Relaxed surfaces of Ba2Sn3Sb6 (Pnma)

Miller indices refer to the conventional cell with roughly a = 13.4 Å, b = 4.4 Å, c = 24.4 Å. A slab's termination, or an adsorbate's site, needn't be the most stable one. Unless it was free, the lattice is the bulk crystal's, which may come from another functional.

A (001) slab (8 Ba, 24 Sb and 12 Sn atoms), relaxed in RPBE:
44
Lattice="4.5278 0 0 0 13.7635 0 0 0 43.9123" pbc="T T F"
Sb 3.396 9.947 7.812
Sn 3.396 12.827 8.872
Sn 1.132 9.731 9.586
Sb 1.132 12.315 10.838
Sb 1.132 7.664 11.67
Ba 3.396 5.113 12.889
Sn 3.396 9.187 12.9
Ba 3.396 12.944 13.512
Sb 1.132 2.123 13.702
Sb 3.396 2.809 15.512
Sb 1.132 5.934 15.506
Sb 3.396 7.851 15.57
Sb 1.132 10.953 15.665
Ba 1.132 0.656 17.543
Sb 3.396 11.532 17.514
Sn 1.132 4.411 18.04
Ba 1.132 8.635 18.305
Sb 3.396 5.939 19.233
Sb 3.396 1.509 20.262
Sb 1.132 11.585 20.698
Sn 3.396 4.124 21.474
Sn 1.132 0.519 21.934
Sn 1.132 7.401 21.978
Sn 3.396 11.006 22.438
Sb 1.132 4.703 23.214
Sb 3.396 8.39 23.651
Sb 3.396 12.821 24.68
Ba 1.132 1.754 25.607
Sn 1.132 11.293 25.873
Sb 3.396 4.65 26.399
Ba 1.132 7.537 26.369
Sb 1.132 4.071 28.247
Sb 3.396 0.969 28.343
Sb 3.396 9.691 28.401
Sb 1.132 12.816 28.406
Sb 1.132 9.004 30.21
Ba 3.396 6.063 30.401
Sn 3.396 2.305 31.013
Ba 3.396 11.995 31.024
Sb 1.132 0.783 32.243
Sb 1.132 5.433 33.074
Sn 1.132 2.849 34.326
Sn 3.396 5.946 35.041
Sb 3.396 3.065 36.101

A (001) slab with H added as an adsorbate (16 Ba, 1 H, 48 Sb and 24 Sn atoms), relaxed in RPBE with the first 80 atoms held:
89
Lattice="9.0557 0 0 0 13.7635 0 0 0 43.9123" pbc="T T F"
Sb 3.396 9.947 6.562
Sb 7.924 9.947 6.562
Sn 3.396 12.827 7.622
Sn 7.924 12.827 7.622
Sn 1.132 9.731 8.336
Sn 5.66 9.731 8.336
Sb 1.132 12.315 9.588
Sb 5.66 12.315 9.588
Sb 1.132 7.664 10.42
Sb 5.66 7.664 10.42
Ba 3.396 5.113 11.639
Ba 7.924 5.113 11.639
Sn 3.396 9.187 11.65
Sn 7.924 9.187 11.65
Ba 3.396 12.944 12.262
Ba 7.924 12.944 12.262
Sb 1.132 2.123 12.452
Sb 5.66 2.123 12.452
Sb 3.396 2.809 14.262
Sb 7.924 2.809 14.262
Sb 1.132 5.934 14.256
Sb 5.66 5.934 14.256
Sb 3.396 7.851 14.32
Sb 7.924 7.851 14.32
Sb 1.132 10.953 14.415
Sb 5.66 10.953 14.415
Ba 1.132 0.656 16.293
Ba 5.66 0.656 16.293
Sb 3.396 11.532 16.264
Sb 7.924 11.532 16.264
Sn 1.132 4.411 16.79
Sn 5.66 4.411 16.79
Ba 1.132 8.635 17.055
Ba 5.66 8.635 17.055
Sb 3.396 5.939 17.983
Sb 7.924 5.939 17.983
Sb 3.396 1.509 19.012
Sb 7.924 1.509 19.012
Sb 1.132 11.585 19.448
Sb 5.66 11.585 19.448
Sn 3.396 4.124 20.224
Sn 7.924 4.124 20.224
Sn 1.132 0.519 20.684
Sn 5.66 0.519 20.684
Sn 1.132 7.401 20.728
Sn 5.66 7.401 20.728
Sn 3.396 11.006 21.188
Sn 7.924 11.006 21.188
Sb 1.132 4.703 21.964
Sb 5.66 4.703 21.964
Sb 3.396 8.39 22.401
Sb 7.924 8.39 22.401
Sb 3.396 12.821 23.43
Sb 7.924 12.821 23.43
Ba 1.132 1.754 24.357
Ba 5.66 1.754 24.357
Sn 1.132 11.293 24.623
Sn 5.66 11.293 24.623
Sb 3.396 4.65 25.149
Sb 7.924 4.65 25.149
Ba 1.132 7.537 25.119
Ba 5.66 7.537 25.119
Sb 1.132 4.071 26.997
Sb 5.66 4.071 26.997
Sb 3.396 0.969 27.093
Sb 7.924 0.969 27.093
Sb 3.396 9.691 27.151
Sb 7.924 9.691 27.151
Sb 1.132 12.816 27.156
Sb 5.66 12.816 27.156
Sb 1.132 9.004 28.96
Sb 5.66 9.004 28.96
Ba 3.396 6.063 29.151
Ba 7.924 6.063 29.151
Sn 3.396 2.305 29.763
Sn 7.924 2.305 29.763
Ba 3.396 11.995 29.774
Ba 7.924 11.995 29.774
Sb 1.132 0.783 30.993
Sb 5.66 0.783 30.993
Sb 0.975 5.389 31.959
Sb 5.815 5.386 31.955
Sn 1.076 2.733 33.125
Sn 5.715 2.733 33.125
Sn 3.397 5.599 33.535
Sn 7.92 5.778 34.126
H 3.403 7.03 34.56
Sb 3.396 3.033 34.883
Sb 7.923 2.825 34.961

A (001) slab with H added as an adsorbate (16 Ba, 1 H, 48 Sb and 24 Sn atoms), relaxed in RPBE with the first 80 atoms held:
89
Lattice="9.0557 0 0 0 13.7635 0 0 0 43.9123" pbc="T T F"
Sb 3.396 9.947 6.562
Sb 7.924 9.947 6.562
Sn 3.396 12.827 7.622
Sn 7.924 12.827 7.622
Sn 1.132 9.731 8.336
Sn 5.66 9.731 8.336
Sb 1.132 12.315 9.588
Sb 5.66 12.315 9.588
Sb 1.132 7.664 10.42
Sb 5.66 7.664 10.42
Ba 3.396 5.113 11.639
Ba 7.924 5.113 11.639
Sn 3.396 9.187 11.65
Sn 7.924 9.187 11.65
Ba 3.396 12.944 12.262
Ba 7.924 12.944 12.262
Sb 1.132 2.123 12.452
Sb 5.66 2.123 12.452
Sb 3.396 2.809 14.262
Sb 7.924 2.809 14.262
Sb 1.132 5.934 14.256
Sb 5.66 5.934 14.256
Sb 3.396 7.851 14.32
Sb 7.924 7.851 14.32
Sb 1.132 10.953 14.415
Sb 5.66 10.953 14.415
Ba 1.132 0.656 16.293
Ba 5.66 0.656 16.293
Sb 3.396 11.532 16.264
Sb 7.924 11.532 16.264
Sn 1.132 4.411 16.79
Sn 5.66 4.411 16.79
Ba 1.132 8.635 17.055
Ba 5.66 8.635 17.055
Sb 3.396 5.939 17.983
Sb 7.924 5.939 17.983
Sb 3.396 1.509 19.012
Sb 7.924 1.509 19.012
Sb 1.132 11.585 19.448
Sb 5.66 11.585 19.448
Sn 3.396 4.124 20.224
Sn 7.924 4.124 20.224
Sn 1.132 0.519 20.684
Sn 5.66 0.519 20.684
Sn 1.132 7.401 20.728
Sn 5.66 7.401 20.728
Sn 3.396 11.006 21.188
Sn 7.924 11.006 21.188
Sb 1.132 4.703 21.964
Sb 5.66 4.703 21.964
Sb 3.396 8.39 22.401
Sb 7.924 8.39 22.401
Sb 3.396 12.821 23.43
Sb 7.924 12.821 23.43
Ba 1.132 1.754 24.357
Ba 5.66 1.754 24.357
Sn 1.132 11.293 24.623
Sn 5.66 11.293 24.623
Sb 3.396 4.65 25.149
Sb 7.924 4.65 25.149
Ba 1.132 7.537 25.119
Ba 5.66 7.537 25.119
Sb 1.132 4.071 26.997
Sb 5.66 4.071 26.997
Sb 3.396 0.969 27.093
Sb 7.924 0.969 27.093
Sb 3.396 9.691 27.151
Sb 7.924 9.691 27.151
Sb 1.132 12.816 27.156
Sb 5.66 12.816 27.156
Sb 1.132 9.004 28.96
Sb 5.66 9.004 28.96
Ba 3.396 6.063 29.151
Ba 7.924 6.063 29.151
Sn 3.396 2.305 29.763
Sn 7.924 2.305 29.763
Ba 3.396 11.995 29.774
Ba 7.924 11.995 29.774
Sb 1.132 0.783 30.993
Sb 5.66 0.783 30.993
Sb 1.121 5.518 31.936
Sb 5.671 5.518 31.936
Sn 0.939 2.849 33.005
Sn 5.853 2.849 33.005
Sn 3.396 6.292 33.772
Sn 7.924 5.981 33.944
Sb 3.396 3.359 34.456
Sb 7.924 3.057 34.949
H 3.396 2.734 36.074

A (001) slab (16 Ba, 48 Sb and 24 Sn atoms), relaxed in RPBE with the first 80 atoms held:
88
Lattice="9.0557 0 0 0 13.7635 0 0 0 43.9123" pbc="T T F"
Sb 3.396 9.947 6.562
Sb 7.924 9.947 6.562
Sn 3.396 12.827 7.622
Sn 7.924 12.827 7.622
Sn 1.132 9.731 8.336
Sn 5.66 9.731 8.336
Sb 1.132 12.315 9.588
Sb 5.66 12.315 9.588
Sb 1.132 7.664 10.42
Sb 5.66 7.664 10.42
Ba 3.396 5.113 11.639
Ba 7.924 5.113 11.639
Sn 3.396 9.187 11.65
Sn 7.924 9.187 11.65
Ba 3.396 12.944 12.262
Ba 7.924 12.944 12.262
Sb 1.132 2.123 12.452
Sb 5.66 2.123 12.452
Sb 3.396 2.809 14.262
Sb 7.924 2.809 14.262
Sb 1.132 5.934 14.256
Sb 5.66 5.934 14.256
Sb 3.396 7.851 14.32
Sb 7.924 7.851 14.32
Sb 1.132 10.953 14.415
Sb 5.66 10.953 14.415
Ba 1.132 0.656 16.293
Ba 5.66 0.656 16.293
Sb 3.396 11.532 16.264
Sb 7.924 11.532 16.264
Sn 1.132 4.411 16.79
Sn 5.66 4.411 16.79
Ba 1.132 8.635 17.055
Ba 5.66 8.635 17.055
Sb 3.396 5.939 17.983
Sb 7.924 5.939 17.983
Sb 3.396 1.509 19.012
Sb 7.924 1.509 19.012
Sb 1.132 11.585 19.448
Sb 5.66 11.585 19.448
Sn 3.396 4.124 20.224
Sn 7.924 4.124 20.224
Sn 1.132 0.519 20.684
Sn 5.66 0.519 20.684
Sn 1.132 7.401 20.728
Sn 5.66 7.401 20.728
Sn 3.396 11.006 21.188
Sn 7.924 11.006 21.188
Sb 1.132 4.703 21.964
Sb 5.66 4.703 21.964
Sb 3.396 8.39 22.401
Sb 7.924 8.39 22.401
Sb 3.396 12.821 23.43
Sb 7.924 12.821 23.43
Ba 1.132 1.754 24.357
Ba 5.66 1.754 24.357
Sn 1.132 11.293 24.623
Sn 5.66 11.293 24.623
Sb 3.396 4.65 25.149
Sb 7.924 4.65 25.149
Ba 1.132 7.537 25.119
Ba 5.66 7.537 25.119
Sb 1.132 4.071 26.997
Sb 5.66 4.071 26.997
Sb 3.396 0.969 27.093
Sb 7.924 0.969 27.093
Sb 3.396 9.691 27.151
Sb 7.924 9.691 27.151
Sb 1.132 12.816 27.156
Sb 5.66 12.816 27.156
Sb 1.132 9.004 28.96
Sb 5.66 9.004 28.96
Ba 3.396 6.063 29.151
Ba 7.924 6.063 29.151
Sn 3.396 2.305 29.763
Sn 7.924 2.305 29.763
Ba 3.396 11.995 29.774
Ba 7.924 11.995 29.774
Sb 1.132 0.783 30.993
Sb 5.66 0.783 30.993
Sb 1.133 5.43 31.811
Sb 5.659 5.43 31.811
Sn 1.131 2.852 33.073
Sn 5.66 2.852 33.073
Sn 3.396 5.956 33.774
Sn 7.924 5.962 33.772
Sb 3.396 3.08 34.844
Sb 7.924 3.088 34.846
